Relaxed crystal structures

Sr2NBr (R-3m), relaxed in r2SCAN:
{"group": "R-3m", "cell": {"a": 3.932, "c": 21.985}, "sites": [["Sr", "6c", 0, 0, 0.2728], ["N", "3a", 0, 0, 0], ["Br", "3b", 0, 0, 0.5]]}

Sr2BeN2 (I4/mmm), relaxed in r2SCAN:
{"group": "I4/mmm", "cell": {"a": 3.815, "c": 11.836}, "sites": [["Sr", "4e", 0, 0, 0.348], ["Be", "2a", 0, 0, 0], ["N", "4e", 0, 0, 0.1301]]}

Sr2BeN2 (C2/m), relaxed in r2SCAN:
{"group": "C2/m", "cell": {"a": 11.221, "b": 5.167, "c": 7.941, "beta": 132.45}, "sites": [["Sr", "4i", 0.8297, 0, 0.4607], ["Sr", "4i", 0.3986, 0, 0.1871], ["Be", "4i", 0.1196, 0, 0.1482], ["N", "4i", 0.3069, 0, 0.3967], ["N", "4i", 0.947, 0, 0.1153]]}

Sr2H3I (P-3m1), relaxed in r2SCAN:
{"group": "P-3m1", "cell": {"a": 4.237, "c": 7.672}, "sites": [["Sr", "2d", "1/3", "2/3", 0.1785], ["H", "1a", 0, 0, 0], ["H", "2d", "1/3", "2/3", 0.8568], ["I", "1b", 0, 0, 0.5]]}
